Relaxed surfaces of LiGeTe2 (P-1)

Miller indices refer to the conventional cell with roughly a = 7.4 Å, b = 9.2 Å, c = 11.5 Å, alpha = 75.8°, beta = 77.1°, gamma = 70.7°. A slab's termination, or an adsorbate's site, needn't be the most stable one. Unless it was free, the lattice is the bulk crystal's, which may come from another functional.

A (310) slab (30 Ge, 30 Li and 60 Te atoms), relaxed in r2SCAN with the first 63 atoms held:
120
Lattice="11.4736 0 0 -5.3544 25.6338 0 0 0 28.8398" pbc="T T F"
Li -0.115 22.572 11.379
Te 7.724 16.658 11.464
Ge -0.388 11.548 11.561
Ge 8.936 8.552 11.655
Ge 7.344 10.398 11.762
Te 0.491 15.467 11.758
Te 8.75 2.488 11.914
Li 0.991 8.201 12.028
Te 4.707 13.914 12.141
Te 1.492 0.935 12.297
Ge 6.113 6.004 12.294
Ge 4.52 7.85 12.401
Ge 2.37 4.854 12.495
Te 0.378 25.378 12.591
Li -3.257 19.464 12.676
Te 8.868 12.252 12.837
Te 4.803 23.581 12.765
Li 9.752 5.177 12.988
Te 1.552 11.038 13.102
Li 5.221 16.711 13.224
Te -2.584 22.385 13.345
Li 6.044 2.612 13.459
Te 1.574 21.171 13.61
Te 5.639 9.841 13.682
Li 2.225 13.959 13.771
Te -1.409 8.045 13.856
Ge 1.952 2.935 13.953
Ge 5.922 25.573 14.047
Ge 9.684 1.785 14.154
Te 2.831 6.854 14.15
Te 5.735 19.508 14.307
Li -2.023 25.222 14.42
Te 7.047 5.301 14.533
Te -1.522 17.956 14.69
Ge 3.099 23.025 14.686
Ge 1.506 24.871 14.793
Ge -0.644 21.875 14.887
Te 2.718 16.765 14.984
Li -0.917 10.85 15.069
Te -0.266 3.639 15.23
Te 7.143 14.968 15.158
Li 6.738 22.197 15.38
Te 3.892 2.424 15.494
Li 7.561 8.098 15.616
Te -0.244 13.772 15.738
Li 3.03 19.632 15.852
Te 3.914 12.557 16.002
Te 7.98 1.228 16.074
Li 4.565 5.346 16.163
Te -4.424 25.065 16.248
Ge -1.062 19.955 16.345
Ge -3.212 16.959 16.439
Ge 6.669 18.805 16.546
Te -0.184 23.874 16.543
Te 8.076 10.895 16.699
Li 0.317 16.608 16.812
Te 4.032 22.322 16.925
Te 0.818 9.342 17.082
Ge 5.439 14.412 17.078
Ge 3.846 16.257 17.185
Ge 1.696 13.262 17.279
Te 5.058 8.151 17.376
Li 1.423 2.237 17.461
Te 3.335 19.219 7.413
Te -3.117 18.057 7.466
Te 1.493 17.128 7.761
Te 5.66 14.961 8
Te -1.781 14.043 8.472
Ge -2.735 20.574 8.469
Li 8.965 11.44 8.622
Te 2.279 12.724 8.808
Ge 6.703 17.067 9.159
Li 5.889 8.376 9.299
Ge 5.046 18.863 9.42
Te 6.413 11.079 9.464
Li 1.415 19.444 9.456
Ge 3.884 14.498 9.845
Li -1.552 17.379 9.836
Te -0.814 9.536 9.892
Te 6.43 20.94 9.972
Ge 0.076 13.456 10.076
Te 3.336 8.395 10.231
Ge 2.348 16.379 10.154
Te 7.856 6.511 10.348
Li 7.465 13.935 10.473
Te -0.947 20.075 10.474
Te 0.425 5.371 10.94
Li -0.195 2.776 11.005
Li 3.594 11.237 11.063
Te 4.601 4.107 11.262
Te 3.396 18.401 11.432
Li 2.953 25.448 11.69
Li 4.481 24.99 17.16
Te 9.41 6.413 17.388
Te -3.299 20.702 17.568
Li -2.328 13.687 17.837
Te 0.893 19.466 17.877
Li 1.511 22.047 17.859
Te 2.26 4.762 18.319
Li 5.387 11.008 18.427
Te 4.837 18.367 18.377
Te -2.01 16.435 18.556
Ge -1.047 8.441 18.677
Te 6.368 3.872 18.813
Ge 1.233 11.36 18.769
Te 2.145 15.262 18.945
Li 2.861 7.474 19.014
Ge 8.895 10.323 18.993
Te 6.404 13.674 19.293
Li -0.09 5.374 19.367
Ge 7.746 5.948 19.392
Ge 6.089 7.742 19.674
Te -0.973 12.084 20.034
Li 3.895 13.38 20.228
Ge 4.053 4.229 20.313
Te 3.08 10.762 20.373
Te 7.142 9.832 20.848
Te -0.205 7.67 21.072
Te 9.454 5.565 21.404
Te 4.438 6.725 21.357

A (310) slab (30 Ge, 30 Li and 60 Te atoms), relaxed in r2SCAN with the first 63 atoms held:
120
Lattice="11.4736 0 0 -5.3544 25.6338 0 0 0 28.8398" pbc="T T F"
Li -0.115 22.572 11.379
Te 7.724 16.658 11.464
Ge -0.388 11.548 11.561
Ge 8.936 8.552 11.655
Ge 7.344 10.398 11.762
Te 0.491 15.467 11.758
Te 8.75 2.488 11.914
Li 0.991 8.201 12.028
Te 4.707 13.914 12.141
Te 1.492 0.935 12.297
Ge 6.113 6.004 12.294
Ge 4.52 7.85 12.401
Ge 2.37 4.854 12.495
Te 0.378 25.378 12.591
Li -3.257 19.464 12.676
Te 8.868 12.252 12.837
Te 4.803 23.581 12.765
Li 9.752 5.177 12.988
Te 1.552 11.038 13.102
Li 5.221 16.711 13.224
Te -2.584 22.385 13.345
Li 6.044 2.612 13.459
Te 1.574 21.171 13.61
Te 5.639 9.841 13.682
Li 2.225 13.959 13.771
Te -1.409 8.045 13.856
Ge 1.952 2.935 13.953
Ge 5.922 25.573 14.047
Ge 9.684 1.785 14.154
Te 2.831 6.854 14.15
Te 5.735 19.508 14.307
Li -2.023 25.222 14.42
Te 7.047 5.301 14.533
Te -1.522 17.956 14.69
Ge 3.099 23.025 14.686
Ge 1.506 24.871 14.793
Ge -0.644 21.875 14.887
Te 2.718 16.765 14.984
Li -0.917 10.85 15.069
Te -0.266 3.639 15.23
Te 7.143 14.968 15.158
Li 6.738 22.197 15.38
Te 3.892 2.424 15.494
Li 7.561 8.098 15.616
Te -0.244 13.772 15.738
Li 3.03 19.632 15.852
Te 3.914 12.557 16.002
Te 7.98 1.228 16.074
Li 4.565 5.346 16.163
Te -4.424 25.065 16.248
Ge -1.062 19.955 16.345
Ge -3.212 16.959 16.439
Ge 6.669 18.805 16.546
Te -0.184 23.874 16.543
Te 8.076 10.895 16.699
Li 0.317 16.608 16.812
Te 4.032 22.322 16.925
Te 0.818 9.342 17.082
Ge 5.439 14.412 17.078
Ge 3.846 16.257 17.185
Ge 1.696 13.262 17.279
Te 5.058 8.151 17.376
Li 1.423 2.237 17.461
Te -3.133 18.22 7.586
Te 3.792 20.237 7.598
Te 1.032 17.008 7.88
Te 5.616 15.141 8.072
Te -1.856 13.915 8.498
Li 8.917 11.361 8.622
Te 2.286 12.756 8.834
Ge -2.694 20.647 8.788
Li 1.51 19.503 8.967
Ge 6.605 17.3 9.241
Li 5.848 8.347 9.269
Te 6.369 11.013 9.493
Ge 5.014 19.181 9.494
Li -1.314 17.359 9.638
Te -0.824 9.497 9.911
Ge 3.801 14.639 9.876
Ge 2.199 16.487 10.016
Ge 0.067 13.481 10.068
Te 3.32 8.347 10.25
Li 7.36 14.106 10.325
Te 7.839 6.511 10.368
Te -0.688 20.072 10.549
Te 6.697 20.846 10.595
Te 0.424 5.334 10.95
Li -0.201 2.742 10.96
Li 3.572 11.403 11.062
Te 4.599 4.114 11.265
Te 3.372 18.368 11.436
Li 2.94 25.426 11.626
Li 4.48 24.975 17.167
Te 9.412 6.43 17.411
Te -3.29 20.697 17.58
Li -2.326 13.73 17.822
Te 0.896 19.483 17.881
Li 1.51 22.051 17.858
Te 2.266 4.774 18.319
Li 5.367 11.047 18.368
Te 4.874 18.328 18.413
Te -2.009 16.447 18.564
Ge -1.049 8.465 18.679
Te 6.388 3.883 18.832
Ge 1.232 11.363 18.768
Li 2.852 7.537 19.028
Ge 8.886 10.338 18.991
Te 2.16 15.238 18.961
Te 6.402 13.659 19.294
Li -0.074 5.393 19.389
Ge 7.745 5.968 19.401
Ge 6.087 7.755 19.669
Te -0.976 12.076 20.042
Li 3.898 13.355 20.23
Ge 4.059 4.237 20.311
Te 3.07 10.722 20.367
Te 7.163 9.81 20.859
Te -0.227 7.682 21.079
Te 9.437 5.576 21.412
Te 4.454 6.729 21.357

A (02-1) slab (36 Ge, 36 Li and 72 Te atoms), relaxed in r2SCAN with the first 54 atoms held:
144
Lattice="14.7408 0 0 -0.9149 25.509 0 0 0 25.4868" pbc="T T F"
Li 1.778 19.353 10.828
Li 9.148 19.353 10.828
Li 0.407 1.71 10.917
Li 7.777 1.71 10.917
Li 4.777 10.532 10.872
Li 12.148 10.532 10.872
Ge 6.255 5.168 11.289
Ge 13.626 5.168 11.289
Te -0.073 8.873 11.648
Te 7.298 8.873 11.648
Te 4.8 17.704 11.63
Te 12.17 17.704 11.63
Ge 3.607 13.803 11.674
Ge 10.977 13.803 11.674
Te 1.296 4.578 11.757
Te 8.666 4.578 11.757
Te 3.278 21.719 11.806
Te 10.648 21.719 11.806
Te 6.02 13.091 11.892
Te 13.39 13.091 11.892
Ge 1.324 23.325 11.882
Ge 8.695 23.325 11.882
Te 2.961 0.367 12.003
Te 10.332 0.367 12.003
Li 2.322 7.233 12.603
Li 9.692 7.233 12.603
Li -0.204 15.797 12.743
Li 7.166 15.797 12.743
Li 4.64 24.362 12.883
Li 12.01 24.362 12.883
Te 4.915 5.719 13.484
Te 12.285 5.719 13.484
Ge 5.637 8.27 13.605
Ge 13.008 8.27 13.605
Te 0.942 18.504 13.595
Te 8.312 18.504 13.595
Te 6.58 1.508 13.73
Te 13.951 1.508 13.73
Te 3.684 9.875 13.681
Te 11.054 9.875 13.681
Ge 3.355 17.792 13.813
Ge 10.725 17.792 13.813
Te -0.336 22.722 13.839
Te 7.034 22.722 13.839
Te 2.162 13.891 13.856
Te 9.532 13.891 13.856
Ge 1.621 0.918 14.198
Ge 8.992 0.918 14.198
Li 0.099 4.376 14.57
Li 7.47 4.376 14.57
Li 2.184 21.063 14.615
Li 9.555 21.063 14.615
Li 5.184 12.242 14.659
Li 12.554 12.242 14.659
Ge 0.836 20.975 7.187
Te 9.079 2.898 7.484
Ge 13.862 4.005 7.625
Ge 8.96 21.121 7.61
Li 0.677 0.286 7.817
Li 2.514 17.257 7.816
Te 1.57 23.636 7.816
Te 8.972 23.739 7.834
Te -0.127 6.666 7.874
Te 7.336 6.784 7.922
Ge 3.811 12.703 7.884
Ge 11.197 12.738 7.86
Li 10.424 17.566 7.948
Te 11.435 20.27 7.852
Te 3.066 19.871 7.953
Te 1.425 2.831 8.112
Te 4.625 15.382 8.223
Ge 7.286 4.264 8.321
Te 12.148 15.379 8.253
Te 6.032 11.506 8.402
Te 13.375 11.496 8.431
Li 3.809 22.375 9.124
Li 2.096 5.412 9.17
Li 10.148 5.201 9.335
Li 11.185 22.735 9.3
Li -0.173 13.877 9.426
Li 7.138 13.945 9.377
Te 7.018 20.677 9.373
Te 13.962 20.65 9.562
Te 5.262 3.361 9.691
Te 8.449 16.682 9.742
Te 3.516 7.911 9.794
Te 10.91 7.889 9.827
Ge -0.03 23.195 9.808
Ge 7.338 23.268 9.831
Te 12.803 24.899 9.813
Te 12.353 3.421 9.891
Te 5.38 24.824 9.904
Ge 13.336 7.227 10.031
Te 0.934 16.51 9.977
Ge 5.912 7.264 10.074
Te 2.276 12.217 10.117
Te 9.62 12.281 10.072
Ge 3.373 15.874 10.433
Ge 10.793 15.868 10.404
Ge 3.539 15.727 15.083
Ge 10.959 15.721 15.054
Te 4.712 19.314 15.414
Te 12.056 19.378 15.37
Ge 8.42 24.33 15.412
Te 13.398 15.084 15.51
Ge 0.996 24.368 15.456
Te 2.894 2.665 15.596
Te 8.952 6.77 15.582
Te 1.529 6.696 15.673
Ge 6.994 8.327 15.656
Ge 14.362 8.399 15.678
Te 5.883 14.913 15.745
Te 3.422 23.706 15.659
Te 10.816 23.684 15.693
Te 9.985 2.725 15.795
Te 0.37 10.945 15.924
Te 7.314 10.918 16.114
Li 7.194 17.65 16.109
Li -0.236 17.717 16.061
Li 5.099 0.884 16.152
Li 3.147 8.86 16.187
Li 13.151 0.674 16.317
Li 10.523 9.22 16.363
Te 0.957 20.099 17.055
Te 8.3 20.089 17.085
Ge 7.961 1.821 17.166
Te 2.183 16.216 17.234
Te 9.707 16.213 17.263
Te 13.822 3.255 17.375
Te 11.266 11.724 17.534
Li 3.908 14.029 17.539
Te 2.897 11.325 17.635
Ge 3.134 18.857 17.627
Ge 10.521 18.892 17.603
Te 6.996 24.811 17.565
Te -0.282 24.929 17.613
Li -0.171 5.8 17.67
Te 5.36 7.855 17.653
Te 12.762 7.958 17.671
Li 11.818 14.338 17.671
Ge 1.385 2.081 17.862
Ge 5.372 10.474 17.877
Te 6.168 3.187 18.002
Ge 13.496 10.619 18.3
